Relaxed structures from a DFT study of an adlayer of Me-amd on Al-terminated θ-CuAl2(001)

They can include metastable forms and reference structures, such as a clean host or a free molecule. Learned potentials proposed many of the starting structures, and made any amorphous part.

A slab (Al80C12Cu30H27N6), relaxed in rev-vdW-DF2 with the first 60 atoms held:
155
Lattice="13.5152 0 0 0 13.5152 0 0 0 27.5" pbc="T T F"
Al 2.275 0.068 6
Al 5.474 0.428 6
Al 13.447 2.275 6
Al 3.131 2.635 6
Al 7.681 2.771 6
Al 10.88 3.131 6
Al 5.338 4.978 6
Al 8.537 5.338 6
Al 13.087 5.474 6
Al 2.771 5.834 6
Al 10.744 7.681 6
Al 0.428 8.041 6
Al 4.978 8.177 6
Al 8.177 8.537 6
Al 2.635 10.384 6
Al 5.834 10.744 6
Al 10.384 10.88 6
Al 0.068 11.24 6
Al 8.041 13.087 6
Al 11.24 13.447 6
Cu 0 0 7.218
Cu 9.461 1.352 7.218
Cu 5.406 2.703 7.218
Cu 1.352 4.055 7.218
Cu 10.812 5.406 7.218
Cu 6.758 6.758 7.218
Cu 2.703 8.109 7.218
Cu 12.164 9.461 7.218
Cu 8.109 10.812 7.218
Cu 4.055 12.164 7.218
Al 3.987 0.924 8.435
Al 7.186 1.284 8.435
Al 11.736 1.419 8.435
Al 1.419 1.779 8.435
Al 9.393 3.627 8.435
Al 12.591 3.987 8.435
Al 3.627 4.122 8.435
Al 6.826 4.482 8.435
Al 1.284 6.33 8.435
Al 4.482 6.69 8.435
Al 9.033 6.826 8.435
Al 12.232 7.186 8.435
Al 6.69 9.033 8.435
Al 9.889 9.393 8.435
Al 0.924 9.529 8.435
Al 4.122 9.889 8.435
Al 12.096 11.736 8.435
Al 1.779 12.096 8.435
Al 6.33 12.232 8.435
Al 9.529 12.591 8.435
Cu 0 0 9.653
Cu 9.461 1.352 9.653
Cu 5.406 2.703 9.653
Cu 1.352 4.055 9.653
Cu 10.812 5.406 9.653
Cu 6.758 6.758 9.653
Cu 2.703 8.109 9.653
Cu 12.164 9.461 9.653
Cu 8.109 10.812 9.653
Cu 4.055 12.164 9.653
Al 13.421 2.307 10.733
Al 5.439 0.423 10.834
Al 7.698 2.812 10.803
Al 10.895 3.149 10.791
Al 5.298 4.98 10.766
Al 8.536 5.361 10.816
Al 13.114 5.503 10.833
Al 2.758 5.841 10.827
Al 10.73 7.702 10.81
Al 4.983 8.16 10.835
Al 5.842 10.693 10.764
Al 10.393 10.886 10.842
Al 0.116 11.244 10.786
Al 8.006 13.097 10.83
Al 11.243 13.452 10.843
Al 2.293 0.088 10.884
Al 3.122 2.607 10.889
Al 0.451 8.054 10.858
Al 8.178 8.546 10.859
Al 2.652 10.376 10.855
Cu 0.007 0.048 12.1
Cu 5.431 2.681 12.065
Cu 1.387 4.093 12.116
Cu 10.879 5.377 12.147
Cu 8.141 10.818 12.126
Cu 4.064 12.123 12.074
Cu 9.477 1.389 12.158
Cu 6.749 6.801 12.158
Cu 2.726 8.096 12.207
Cu 12.167 9.499 12.154
Al 11.816 1.755 13.001
Al 4.428 6.359 13.008
Al 9.12 6.917 13
Al 12.377 7.203 13.007
Al 4.421 9.809 13.03
Al 7.162 1.202 13.064
Al 9.271 3.707 13.056
Al 6.751 4.5 13.106
Al 1.037 9.821 13.078
Al 12.123 11.795 13.068
Al 6.309 12.184 13.101
Al 9.619 12.605 13.075
Al 1.111 1.925 13.165
Al 3.578 3.811 13.323
Al 1.402 6.29 13.337
Al 9.918 9.484 13.313
Al 1.858 12.386 13.314
Al 4.243 0.819 13.393
Al 12.796 4.301 13.427
Al 7.003 9.026 13.414
N 2.771 0.063 14.625
N 3.538 2.329 14.65
C 2.296 1.486 14.807
N 9.728 9.641 15.249
N 13.005 4.717 15.332
N 1.415 6.05 15.279
H 2.936 7.483 15.328
N 7.485 8.962 15.307
H 11.8 9.911 15.322
H 11.088 3.885 15.47
H 5.673 7.928 15.47
H 3.647 11.882 15.51
H 5.252 3.135 15.57
C 3.195 12.835 15.835
C 4.308 2.649 15.873
C 8.608 9.356 15.928
C 0.475 5.381 15.96
C 2.401 6.83 16.033
C 10.943 9.95 16.009
H 0.625 1.094 16.122
C 1.529 1.725 16.099
C 11.903 4.19 16.144
C 6.389 8.438 16.132
H 1.204 2.776 16.151
H 10.916 10.963 16.447
H 3.948 13.369 16.433
H 4.571 1.761 16.468
H 3.762 3.354 16.525
H 3.153 6.188 16.527
H 2.336 12.595 16.485
H 12.193 3.294 16.722
H 5.833 9.236 16.657
H 11.494 4.947 16.833
H 1.931 7.478 16.791
H 11.13 9.217 16.811
H 6.742 7.699 16.869
H 2.119 1.505 17.007
C 8.62 9.453 17.436
C 0.509 5.4 17.47
H 1.54 5.428 17.84
H 7.619 9.651 17.831
H 9.286 10.255 17.772
H 0.015 4.521 17.896
H 13.51 6.296 17.859
H 8.979 8.512 17.888

A slab (Al80C12Cu30H27N6), relaxed in rev-vdW-DF2 with the first 60 atoms held:
155
Lattice="13.5152 0 0 0 13.5152 0 0 0 27.5" pbc="T T F"
Al 2.275 0.068 6
Al 5.474 0.428 6
Al 13.447 2.275 6
Al 3.131 2.635 6
Al 7.681 2.771 6
Al 10.88 3.131 6
Al 5.338 4.978 6
Al 8.537 5.338 6
Al 13.087 5.474 6
Al 2.771 5.834 6
Al 10.744 7.681 6
Al 0.428 8.041 6
Al 4.978 8.177 6
Al 8.177 8.537 6
Al 2.635 10.384 6
Al 5.834 10.744 6
Al 10.384 10.88 6
Al 0.068 11.24 6
Al 8.041 13.087 6
Al 11.24 13.447 6
Cu 0 0 7.218
Cu 9.461 1.352 7.218
Cu 5.406 2.703 7.218
Cu 1.352 4.055 7.218
Cu 10.812 5.406 7.218
Cu 6.758 6.758 7.218
Cu 2.703 8.109 7.218
Cu 12.164 9.461 7.218
Cu 8.109 10.812 7.218
Cu 4.055 12.164 7.218
Al 3.987 0.924 8.435
Al 7.186 1.284 8.435
Al 11.736 1.419 8.435
Al 1.419 1.779 8.435
Al 9.393 3.627 8.435
Al 12.591 3.987 8.435
Al 3.627 4.122 8.435
Al 6.826 4.482 8.435
Al 1.284 6.33 8.435
Al 4.482 6.69 8.435
Al 9.033 6.826 8.435
Al 12.232 7.186 8.435
Al 6.69 9.033 8.435
Al 9.889 9.393 8.435
Al 0.924 9.529 8.435
Al 4.122 9.889 8.435
Al 12.096 11.736 8.435
Al 1.779 12.096 8.435
Al 6.33 12.232 8.435
Al 9.529 12.591 8.435
Cu 0 0 9.653
Cu 9.461 1.352 9.653
Cu 5.406 2.703 9.653
Cu 1.352 4.055 9.653
Cu 10.812 5.406 9.653
Cu 6.758 6.758 9.653
Cu 2.703 8.109 9.653
Cu 12.164 9.461 9.653
Cu 8.109 10.812 9.653
Cu 4.055 12.164 9.653
Al 13.421 2.307 10.733
Al 5.439 0.423 10.833
Al 7.699 2.812 10.803
Al 10.895 3.149 10.79
Al 5.299 4.98 10.766
Al 8.536 5.361 10.816
Al 13.114 5.502 10.833
Al 2.759 5.84 10.826
Al 10.73 7.702 10.81
Al 4.983 8.16 10.835
Al 5.842 10.693 10.764
Al 10.393 10.887 10.842
Al 0.116 11.244 10.786
Al 8.007 13.097 10.83
Al 11.243 13.453 10.843
Al 2.294 0.088 10.884
Al 3.123 2.608 10.889
Al 0.451 8.054 10.858
Al 8.178 8.546 10.859
Al 2.652 10.376 10.855
Cu 0.007 0.048 12.101
Cu 5.433 2.681 12.064
Cu 1.388 4.094 12.116
Cu 10.88 5.377 12.147
Cu 8.142 10.818 12.126
Cu 4.065 12.123 12.073
Cu 9.477 1.389 12.158
Cu 6.749 6.801 12.159
Cu 2.727 8.097 12.206
Cu 12.167 9.499 12.153
Al 11.816 1.756 13.001
Al 4.428 6.359 13.008
Al 9.12 6.916 13
Al 12.376 7.203 13.008
Al 4.422 9.809 13.03
Al 7.162 1.202 13.063
Al 9.272 3.707 13.057
Al 6.752 4.5 13.106
Al 1.037 9.821 13.078
Al 12.123 11.795 13.068
Al 6.31 12.184 13.101
Al 9.619 12.605 13.075
Al 1.113 1.925 13.165
Al 3.579 3.811 13.323
Al 1.402 6.292 13.334
Al 9.919 9.484 13.312
Al 1.859 12.386 13.314
Al 4.244 0.819 13.392
Al 12.798 4.303 13.429
Al 7.004 9.027 13.415
N 2.772 0.062 14.625
N 3.54 2.328 14.649
C 2.298 1.485 14.807
N 9.73 9.64 15.249
N 13.012 4.718 15.334
N 1.417 6.058 15.276
H 2.927 7.502 15.319
N 7.487 8.96 15.307
H 11.803 9.911 15.32
H 11.1 3.875 15.479
H 5.674 7.928 15.47
H 3.646 11.88 15.509
H 5.256 3.13 15.568
C 3.196 12.834 15.834
C 4.312 2.647 15.871
C 8.611 9.353 15.928
C 0.48 5.386 15.959
C 2.399 6.847 16.027
C 10.946 9.945 16.008
H 0.627 1.096 16.123
C 1.532 1.725 16.099
C 6.393 8.435 16.132
H 1.209 2.777 16.151
C 11.916 4.183 16.15
H 3.95 13.368 16.432
H 4.573 1.76 16.467
H 3.767 3.355 16.522
H 3.156 6.211 16.52
H 10.919 10.956 16.452
H 2.337 12.595 16.486
H 12.214 3.289 16.727
H 5.838 9.231 16.661
H 11.506 4.937 16.842
H 1.926 7.493 16.784
H 11.135 9.208 16.807
H 6.746 7.692 16.866
H 2.122 1.504 17.006
C 8.624 9.446 17.436
C 0.518 5.406 17.469
H 1.55 5.446 17.837
H 7.624 9.646 17.832
H 9.294 10.244 17.775
H 0.035 4.522 17.897
H 13.51 6.296 17.859
H 8.98 8.502 17.885

A slab (Al80C12Cu30H27N6), relaxed in rev-vdW-DF2 with the first 60 atoms held:
155
Lattice="13.5152 0 0 0 13.5152 0 0 0 27.5" pbc="T T F"
Al 2.275 0.068 6
Al 5.474 0.428 6
Al 13.447 2.275 6
Al 3.131 2.635 6
Al 7.681 2.771 6
Al 10.88 3.131 6
Al 5.338 4.978 6
Al 8.537 5.338 6
Al 13.087 5.474 6
Al 2.771 5.834 6
Al 10.744 7.681 6
Al 0.428 8.041 6
Al 4.978 8.177 6
Al 8.177 8.537 6
Al 2.635 10.384 6
Al 5.834 10.744 6
Al 10.384 10.88 6
Al 0.068 11.24 6
Al 8.041 13.087 6
Al 11.24 13.447 6
Cu 0 0 7.218
Cu 9.461 1.352 7.218
Cu 5.406 2.703 7.218
Cu 1.352 4.055 7.218
Cu 10.812 5.406 7.218
Cu 6.758 6.758 7.218
Cu 2.703 8.109 7.218
Cu 12.164 9.461 7.218
Cu 8.109 10.812 7.218
Cu 4.055 12.164 7.218
Al 3.987 0.924 8.435
Al 7.186 1.284 8.435
Al 11.736 1.419 8.435
Al 1.419 1.779 8.435
Al 9.393 3.627 8.435
Al 12.591 3.987 8.435
Al 3.627 4.122 8.435
Al 6.826 4.482 8.435
Al 1.284 6.33 8.435
Al 4.482 6.69 8.435
Al 9.033 6.826 8.435
Al 12.232 7.186 8.435
Al 6.69 9.033 8.435
Al 9.889 9.393 8.435
Al 0.924 9.529 8.435
Al 4.122 9.889 8.435
Al 12.096 11.736 8.435
Al 1.779 12.096 8.435
Al 6.33 12.232 8.435
Al 9.529 12.591 8.435
Cu 0 0 9.653
Cu 9.461 1.352 9.653
Cu 5.406 2.703 9.653
Cu 1.352 4.055 9.653
Cu 10.812 5.406 9.653
Cu 6.758 6.758 9.653
Cu 2.703 8.109 9.653
Cu 12.164 9.461 9.653
Cu 8.109 10.812 9.653
Cu 4.055 12.164 9.653
Al 13.421 2.307 10.733
Al 5.439 0.423 10.834
Al 7.699 2.812 10.803
Al 10.895 3.148 10.79
Al 5.299 4.98 10.765
Al 8.536 5.36 10.815
Al 13.114 5.502 10.833
Al 2.758 5.84 10.826
Al 10.73 7.701 10.81
Al 4.983 8.16 10.835
Al 5.842 10.694 10.764
Al 10.393 10.886 10.842
Al 0.116 11.244 10.785
Al 8.007 13.097 10.83
Al 11.243 13.452 10.843
Al 2.294 0.088 10.884
Al 3.123 2.607 10.889
Al 0.451 8.054 10.858
Al 8.178 8.546 10.859
Al 2.653 10.376 10.855
Cu 0.007 0.048 12.101
Cu 5.432 2.681 12.065
Cu 1.388 4.094 12.115
Cu 10.881 5.376 12.147
Cu 8.142 10.817 12.127
Cu 4.065 12.123 12.074
Cu 9.477 1.389 12.158
Cu 6.75 6.801 12.158
Cu 2.727 8.097 12.206
Cu 12.168 9.499 12.153
Al 11.816 1.757 13.001
Al 4.429 6.359 13.007
Al 9.12 6.915 12.999
Al 12.377 7.203 13.007
Al 4.423 9.809 13.031
Al 7.162 1.201 13.064
Al 9.272 3.707 13.057
Al 6.752 4.5 13.106
Al 1.037 9.821 13.078
Al 12.124 11.794 13.068
Al 6.309 12.184 13.102
Al 9.619 12.604 13.075
Al 1.111 1.925 13.165
Al 3.579 3.811 13.323
Al 1.403 6.291 13.334
Al 9.92 9.483 13.312
Al 1.859 12.387 13.314
Al 4.243 0.82 13.393
Al 12.798 4.303 13.429
Al 7.005 9.025 13.415
N 2.772 0.063 14.625
N 3.538 2.329 14.65
C 2.296 1.486 14.807
N 9.732 9.633 15.248
N 13.012 4.72 15.334
N 1.42 6.055 15.276
H 2.938 7.491 15.319
N 7.489 8.952 15.306
H 11.804 9.906 15.319
H 11.097 3.883 15.478
H 5.678 7.917 15.466
H 3.648 11.883 15.509
H 5.252 3.135 15.569
C 3.196 12.835 15.835
C 4.309 2.649 15.872
C 8.613 9.343 15.928
C 0.482 5.385 15.959
C 2.406 6.838 16.027
C 10.948 9.938 16.008
H 0.626 1.095 16.123
C 1.53 1.725 16.099
C 6.396 8.422 16.13
H 1.205 2.776 16.151
C 11.912 4.191 16.15
H 3.948 13.37 16.434
H 4.572 1.762 16.467
H 3.762 3.355 16.524
H 3.16 6.199 16.521
H 10.92 10.948 16.454
H 2.337 12.594 16.485
H 12.206 3.298 16.73
H 5.841 9.216 16.662
H 11.504 4.949 16.838
H 1.936 7.488 16.784
H 11.138 9.199 16.805
H 6.75 7.677 16.861
H 2.119 1.505 17.007
C 8.629 9.428 17.436
C 0.519 5.407 17.47
H 1.551 5.442 17.838
H 7.628 9.618 17.836
H 9.292 10.232 17.776
H 0.031 4.526 17.899
H 0 6.3 17.858
H 8.995 8.486 17.88

A slab (Al80C16Cu30H36N8), relaxed in rev-vdW-DF2 with the first 60 atoms held:
170
Lattice="13.5152 0 0 0 13.5152 0 0 0 27.5" pbc="T T F"
Al 2.275 0.068 6
Al 5.474 0.428 6
Al 13.447 2.275 6
Al 3.131 2.635 6
Al 7.681 2.771 6
Al 10.88 3.131 6
Al 5.338 4.978 6
Al 8.537 5.338 6
Al 13.087 5.474 6
Al 2.771 5.834 6
Al 10.744 7.681 6
Al 0.428 8.041 6
Al 4.978 8.177 6
Al 8.177 8.537 6
Al 2.635 10.384 6
Al 5.834 10.744 6
Al 10.384 10.88 6
Al 0.068 11.24 6
Al 8.041 13.087 6
Al 11.24 13.447 6
Cu 0 0 7.218
Cu 9.461 1.352 7.218
Cu 5.406 2.703 7.218
Cu 1.352 4.055 7.218
Cu 10.812 5.406 7.218
Cu 6.758 6.758 7.218
Cu 2.703 8.109 7.218
Cu 12.164 9.461 7.218
Cu 8.109 10.812 7.218
Cu 4.055 12.164 7.218
Al 3.987 0.924 8.435
Al 7.186 1.284 8.435
Al 11.736 1.419 8.435
Al 1.419 1.779 8.435
Al 9.393 3.627 8.435
Al 12.591 3.987 8.435
Al 3.627 4.122 8.435
Al 6.826 4.482 8.435
Al 1.284 6.33 8.435
Al 4.482 6.69 8.435
Al 9.033 6.826 8.435
Al 12.232 7.186 8.435
Al 6.69 9.033 8.435
Al 9.889 9.393 8.435
Al 0.924 9.529 8.435
Al 4.122 9.889 8.435
Al 12.096 11.736 8.435
Al 1.779 12.096 8.435
Al 6.33 12.232 8.435
Al 9.529 12.591 8.435
Cu 0 0 9.653
Cu 9.461 1.352 9.653
Cu 5.406 2.703 9.653
Cu 1.352 4.055 9.653
Cu 10.812 5.406 9.653
Cu 6.758 6.758 9.653
Cu 2.703 8.109 9.653
Cu 12.164 9.461 9.653
Cu 8.109 10.812 9.653
Cu 4.055 12.164 9.653
Al 2.262 0.108 10.791
Al 13.475 2.292 10.834
Al 3.128 2.649 10.796
Al 7.67 2.802 10.761
Al 10.932 3.139 10.806
Al 5.336 4.987 10.837
Al 8.517 5.33 10.78
Al 13.107 5.488 10.785
Al 2.796 5.835 10.809
Al 10.751 7.681 10.83
Al 0.454 8.032 10.831
Al 4.982 8.162 10.839
Al 8.213 8.536 10.804
Al 2.59 10.383 10.758
Al 5.823 10.726 10.757
Al 10.397 10.901 10.811
Al 0.077 11.225 10.767
Al 11.254 13.444 10.784
Al 7.982 13.127 10.859
Al 5.445 0.451 10.954
Cu 0.052 0.026 12.142
Cu 9.476 1.402 12.077
Cu 10.831 5.374 12.144
Cu 6.755 6.769 12.117
Cu 8.108 10.888 12.145
Cu 3.958 12.224 12.107
Cu 5.43 2.701 12.209
Cu 1.338 4.113 12.155
Cu 2.742 8.082 12.155
Cu 12.212 9.443 12.15
Al 12.432 7.085 12.94
Al 4.187 9.925 12.942
Al 3.591 1.076 13.037
Al 11.765 1.556 12.952
Al 9.104 3.755 12.961
Al 3.667 4.29 12.977
Al 6.682 9.097 13.037
Al 1.647 11.773 12.99
Al 9.671 12.61 13.011
Al 9.039 6.86 13.076
Al 9.884 9.356 13.077
Al 12.127 11.739 13.069
Al 6.185 12.175 13.134
Al 7.311 1.373 13.181
Al 12.644 4.11 13.315
Al 4.575 6.815 13.341
Al 1.082 1.984 13.447
Al 6.559 4.655 13.419
Al 1.498 6.306 13.375
Al 0.9 9.191 13.425
N 7.674 0.751 15.043
N 5.997 12.666 15.032
H 9.337 2.025 15.109
H 4.084 11.83 15.09
N 0.574 2.129 15.344
N 12.714 4.022 15.276
N 6.188 4.979 15.325
H 11.346 5.604 15.268
N 1.626 6.527 15.326
N 4.995 6.991 15.254
N 0.793 8.72 15.337
H 1.53 0.27 15.441
H 2.202 4.518 15.419
H 3.745 8.662 15.383
H 13.213 10.5 15.456
H 6.665 2.968 15.596
C 6.904 13.389 15.698
C 8.836 1.291 15.757
C 4.895 12.071 15.794
C 5.718 6.084 15.923
H 9.575 0.502 15.987
C 13.316 3.038 15.959
C 11.852 4.958 16
C 1.221 7.624 15.984
C 4.495 8.144 15.998
C 1.063 0.991 16.129
C 2.085 5.374 16.1
C 0.179 9.784 16.138
C 6.663 3.896 16.185
H 5.295 8.872 16.22
H 5.188 11.137 16.303
H 7.694 4.061 16.549
H 4.489 12.778 16.537
H 11.068 4.447 16.586
H 3.07 5.554 16.568
H 0.25 0.466 16.659
H 8.552 1.797 16.695
H 12.428 5.614 16.679
H 0.921 10.352 16.729
H 12.915 9.399 16.816
H 1.837 1.287 16.861
H 1.368 5.078 16.884
H 4.012 7.852 16.946
H 5.999 3.733 17.051
C 7.089 13.212 17.185
C 13.074 2.906 17.444
C 6.014 6.318 17.389
H 8.144 12.986 17.4
C 1.216 7.635 17.497
H 12.218 2.231 17.626
H 6.221 7.38 17.571
H 6.478 12.397 17.582
H 6.84 0.622 17.729
H 6.885 5.742 17.717
H 12.836 3.869 17.907
H 1.911 6.902 17.917
H 0.208 7.401 17.884
H 1.486 8.626 17.882
H 0.427 2.48 17.958
H 5.161 6.036 18.029

A slab (Al80C16Cu30H36N8), relaxed in rev-vdW-DF2 with the first 60 atoms held:
170
Lattice="13.5152 0 0 0 13.5152 0 0 0 27.5" pbc="T T F"
Al 2.275 0.068 6
Al 5.474 0.428 6
Al 13.447 2.275 6
Al 3.131 2.635 6
Al 7.681 2.771 6
Al 10.88 3.131 6
Al 5.338 4.978 6
Al 8.537 5.338 6
Al 13.087 5.474 6
Al 2.771 5.834 6
Al 10.744 7.681 6
Al 0.428 8.041 6
Al 4.978 8.177 6
Al 8.177 8.537 6
Al 2.635 10.384 6
Al 5.834 10.744 6
Al 10.384 10.88 6
Al 0.068 11.24 6
Al 8.041 13.087 6
Al 11.24 13.447 6
Cu 0 0 7.218
Cu 9.461 1.352 7.218
Cu 5.406 2.703 7.218
Cu 1.352 4.055 7.218
Cu 10.812 5.406 7.218
Cu 6.758 6.758 7.218
Cu 2.703 8.109 7.218
Cu 12.164 9.461 7.218
Cu 8.109 10.812 7.218
Cu 4.055 12.164 7.218
Al 3.987 0.924 8.435
Al 7.186 1.284 8.435
Al 11.736 1.419 8.435
Al 1.419 1.779 8.435
Al 9.393 3.627 8.435
Al 12.591 3.987 8.435
Al 3.627 4.122 8.435
Al 6.826 4.482 8.435
Al 1.284 6.33 8.435
Al 4.482 6.69 8.435
Al 9.033 6.826 8.435
Al 12.232 7.186 8.435
Al 6.69 9.033 8.435
Al 9.889 9.393 8.435
Al 0.924 9.529 8.435
Al 4.122 9.889 8.435
Al 12.096 11.736 8.435
Al 1.779 12.096 8.435
Al 6.33 12.232 8.435
Al 9.529 12.591 8.435
Cu 0 0 9.653
Cu 9.461 1.352 9.653
Cu 5.406 2.703 9.653
Cu 1.352 4.055 9.653
Cu 10.812 5.406 9.653
Cu 6.758 6.758 9.653
Cu 2.703 8.109 9.653
Cu 12.164 9.461 9.653
Cu 8.109 10.812 9.653
Cu 4.055 12.164 9.653
Al 10.908 3.112 10.731
Al 2.266 0.059 10.832
Al 5.527 0.433 10.763
Al 13.416 2.266 10.784
Al 3.111 2.639 10.828
Al 5.345 4.978 10.804
Al 13.095 5.466 10.835
Al 10.751 7.659 10.832
Al 0.425 7.995 10.771
Al 4.989 8.219 10.8
Al 8.208 8.527 10.783
Al 2.601 10.4 10.799
Al 0.038 11.246 10.847
Al 7.684 2.797 10.902
Al 8.537 5.312 10.886
Al 2.782 5.801 10.873
Al 5.857 10.778 10.884
Al 10.398 10.892 10.878
Al 8.083 13.083 10.856
Al 11.233 13.421 10.854
Cu 9.463 1.315 12.122
Cu 5.347 2.764 12.116
Cu 1.334 4.056 12.139
Cu 10.833 5.419 12.129
Cu 6.749 6.76 12.051
Cu 2.72 8.055 12.126
Cu 12.129 9.436 12.137
Cu 13.476 13.504 12.143
Cu 8.142 10.857 12.192
Cu 4.03 12.152 12.164
Al 0.976 9.586 12.933
Al 3.95 0.947 12.989
Al 1.43 1.746 13.027
Al 12.524 3.729 13.011
Al 4.492 6.539 13.023
Al 12.473 7.118 13.049
Al 9.774 9.084 13.043
Al 6.397 12.588 13.026
Al 9.681 3.523 13.12
Al 6.704 9.006 13.098
Al 4.19 9.842 13.08
Al 7.265 1.6 13.327
Al 8.902 6.546 13.324
Al 1.767 12.167 13.29
Al 9.665 12.552 13.253
Al 11.614 1.174 13.383
Al 3.499 4.001 13.424
Al 6.513 4.562 13.442
Al 1.479 6.221 13.373
Al 12.359 11.635 13.362
N 7.998 5.338 14.628
N 7.336 3.04 14.696
C 8.537 3.938 14.792
N 12.912 11.34 15.243
N 1.575 12.206 15.241
N 9.54 12.858 15.2
N 11.399 0.761 15.289
N 2.954 3.973 15.334
N 1.994 6.102 15.263
H 1.705 8.173 15.3
H 11.168 10.181 15.267
H 8.066 11.377 15.252
H 3.583 12.785 15.316
H 13.341 1.51 15.492
H 3.697 2.029 15.517
H 7.044 6.971 15.551
H 5.851 1.965 15.72
C 10.398 0.101 15.896
C 2.383 5.019 15.949
C 7.555 6.042 15.854
C 0.516 11.701 15.892
C 8.527 12.102 15.939
C 6.69 2.637 15.959
C 9.384 3.754 16.043
H 10.247 4.44 16.01
C 1.694 7.329 16.009
C 11.936 10.526 15.976
C 2.779 12.516 16.016
C 12.461 1.323 16.129
H 9.775 2.727 16.082
C 3.189 2.776 16.139
H 7.718 12.75 16.323
H 12.394 9.626 16.421
H 2.242 2.313 16.475
H 6.288 3.482 16.542
H 6.843 5.453 16.455
H 8.409 6.321 16.496
H 0.693 7.309 16.479
H 7.384 2.071 16.609
H 12.179 2.291 16.584
H 3.135 11.654 16.606
H 2.628 13.372 16.698
H 2.455 7.54 16.778
H 11.416 11.089 16.771
H 8.959 11.536 16.783
H 12.771 0.627 16.925
H 3.816 2.974 17.026
H 8.834 3.948 16.982
C 10.227 0.22 17.395
C 2.179 4.96 17.446
C 0.619 11.458 17.38
H 1.103 10.484 17.573
H 9.162 0.253 17.657
H 1.708 4.008 17.727
H 10.703 1.127 17.782
H 1.542 5.771 17.807
H 13.151 11.439 17.861
H 1.229 12.225 17.87
H 10.663 12.873 17.926
H 3.143 5.011 17.98

A slab (Al80C16Cu30H36N8), relaxed in rev-vdW-DF2 with the first 60 atoms held:
170
Lattice="13.5152 0 0 0 13.5152 0 0 0 27.5" pbc="T T F"
Al 2.275 0.068 6
Al 5.474 0.428 6
Al 13.447 2.275 6
Al 3.131 2.635 6
Al 7.681 2.771 6
Al 10.88 3.131 6
Al 5.338 4.978 6
Al 8.537 5.338 6
Al 13.087 5.474 6
Al 2.771 5.834 6
Al 10.744 7.681 6
Al 0.428 8.041 6
Al 4.978 8.177 6
Al 8.177 8.537 6
Al 2.635 10.384 6
Al 5.834 10.744 6
Al 10.384 10.88 6
Al 0.068 11.24 6
Al 8.041 13.087 6
Al 11.24 13.447 6
Cu 0 0 7.218
Cu 9.461 1.352 7.218
Cu 5.406 2.703 7.218
Cu 1.352 4.055 7.218
Cu 10.812 5.406 7.218
Cu 6.758 6.758 7.218
Cu 2.703 8.109 7.218
Cu 12.164 9.461 7.218
Cu 8.109 10.812 7.218
Cu 4.055 12.164 7.218
Al 3.987 0.924 8.435
Al 7.186 1.284 8.435
Al 11.736 1.419 8.435
Al 1.419 1.779 8.435
Al 9.393 3.627 8.435
Al 12.591 3.987 8.435
Al 3.627 4.122 8.435
Al 6.826 4.482 8.435
Al 1.284 6.33 8.435
Al 4.482 6.69 8.435
Al 9.033 6.826 8.435
Al 12.232 7.186 8.435
Al 6.69 9.033 8.435
Al 9.889 9.393 8.435
Al 0.924 9.529 8.435
Al 4.122 9.889 8.435
Al 12.096 11.736 8.435
Al 1.779 12.096 8.435
Al 6.33 12.232 8.435
Al 9.529 12.591 8.435
Cu 0 0 9.653
Cu 9.461 1.352 9.653
Cu 5.406 2.703 9.653
Cu 1.352 4.055 9.653
Cu 10.812 5.406 9.653
Cu 6.758 6.758 9.653
Cu 2.703 8.109 9.653
Cu 12.164 9.461 9.653
Cu 8.109 10.812 9.653
Cu 4.055 12.164 9.653
Al 5.822 10.693 10.739
Al 2.264 0.107 10.76
Al 3.136 2.643 10.827
Al 7.677 2.764 10.808
Al 10.955 3.106 10.756
Al 5.337 4.99 10.804
Al 8.532 5.31 10.807
Al 13.111 5.474 10.829
Al 2.815 5.834 10.781
Al 10.715 7.696 10.79
Al 0.444 8.048 10.839
Al 2.574 10.393 10.776
Al 10.398 10.903 10.778
Al 0.054 11.25 10.841
Al 11.251 13.428 10.781
Al 5.487 0.421 10.914
Al 13.486 2.278 10.855
Al 4.986 8.157 10.855
Al 8.166 8.548 10.861
Al 8.02 13.067 10.923
Cu 9.469 1.311 12.098
Cu 1.382 4.049 12.13
Cu 10.875 5.365 12.134
Cu 6.782 6.772 12.13
Cu 12.208 9.476 12.111
Cu 4.011 12.198 12.063
Cu 13.501 0.01 12.159
Cu 5.398 2.664 12.175
Cu 2.717 8.118 12.177
Cu 8.088 10.81 12.189
Al 4.23 9.895 12.929
Al 3.65 1.009 13.016
Al 11.741 1.562 12.982
Al 9.363 3.631 12.991
Al 3.729 4.401 13.014
Al 1.273 6.332 13.04
Al 12.297 7.183 13.021
Al 1.762 12.013 12.981
Al 9.862 12.482 13.005
Al 6.855 4.468 13.094
Al 9.103 6.859 13.057
Al 9.94 9.356 13.05
Al 7.243 1.264 13.152
Al 6.172 12.044 13.177
Al 12.678 4.066 13.32
Al 6.744 9 13.306
Al 0.9 9.485 13.305
Al 1.14 1.924 13.421
Al 4.664 6.919 13.426
Al 12.376 11.586 13.412
N 7.482 0.768 15.056
H 9.053 2.15 15.125
H 4.072 11.608 15.105
N 5.945 12.537 15.067
N 6.826 8.72 15.242
N 0.813 2.221 15.335
N 12.94 4.11 15.261
H 11.411 5.533 15.335
N 5.04 7.199 15.35
H 2.244 8.138 15.302
N 0.649 9.474 15.251
H 8.147 10.338 15.311
N 12.719 11.317 15.327
H 11.791 13.18 15.54
H 1.664 0.323 15.564
H 3.324 6.033 15.639
C 6.746 13.385 15.722
C 8.495 1.505 15.816
C 4.87 11.877 15.815
C 0.184 3.241 15.942
C 6.048 7.873 15.93
C 13.396 10.331 15.936
C 12.155 5.09 16.014
C 1.503 8.554 16
C 7.799 9.533 15.976
C 1.466 1.216 16.179
C 4.192 6.377 16.221
C 12.044 12.311 16.167
H 9.229 0.829 16.289
H 8.69 8.952 16.277
H 5.205 10.945 16.306
H 12.775 5.918 16.404
H 0.94 7.703 16.429
H 2.442 1.559 16.57
H 8.046 2.15 16.591
H 4.709 5.466 16.576
H 11.095 11.932 16.591
H 4.423 12.546 16.568
H 2.058 9.058 16.81
H 11.606 4.631 16.853
H 7.361 10.005 16.872
H 0.831 0.906 17.025
H 12.685 12.666 16.991
H 3.821 6.94 17.095
C 6.846 13.331 17.228
C 0.323 3.404 17.439
C 6.307 7.675 17.407
C 13.311 10.201 17.44
H 7.901 13.264 17.529
H 6.317 12.47 17.646
H 6.442 0.735 17.683
H 0.238 4.457 17.73
H 6.08 6.647 17.711
H 7.352 7.882 17.659
H 1.291 3.03 17.789
H 13.459 9.163 17.756
H 12.336 10.536 17.811
H 0.569 10.814 17.937
H 13.051 2.848 17.977
H 5.675 8.345 18.015
